Relaxed structures from a DFT study of Al(tBu)3 adsorbed on bare Cu(111)

They can include metastable forms and reference structures, such as a clean host or a free molecule. Learned potentials proposed many of the starting structures, and made any amorphous part.

The free adsorbate (AlC12H27), relaxed in vdW-DF2:
40
AlC12H27
Al -0.102 -0.16 0.003
C -1.057 0.44 2.807
C -1.329 0.788 1.321
C -1.073 2.315 1.132
C -2.828 0.495 1.037
H -0.025 0.643 3.105
H -1.706 1.043 3.459
H -1.267 -0.611 3.027
H -1.285 2.653 0.113
H -1.722 2.894 1.805
H -0.04 2.592 1.368
H -3.462 1.054 1.742
H -3.067 -0.566 1.165
H -3.131 0.787 0.03
C -0.253 -1.222 -2.787
C -0.369 0.111 -1.996
C 0.77 1.069 -2.461
C -1.724 0.764 -2.374
H -1.039 -1.931 -2.506
H -0.362 -1.032 -3.865
H 0.709 -1.715 -2.642
H 0.71 2.048 -1.973
H 1.767 0.661 -2.269
H 0.698 1.246 -3.544
H -1.764 0.944 -3.458
H -2.572 0.121 -2.123
H -1.878 1.727 -1.882
C 2.488 0.046 1.264
C 1.583 -1.08 0.679
C 2.39 -1.817 -0.421
C 1.276 -2.107 1.803
H 2.006 0.591 2.081
H 2.782 0.777 0.502
H 3.417 -0.385 1.668
H 1.834 -2.658 -0.844
H 3.319 -2.224 0.004
H 2.676 -1.158 -1.245
H 2.21 -2.555 2.172
H 0.648 -2.929 1.443
H 0.775 -1.656 2.661
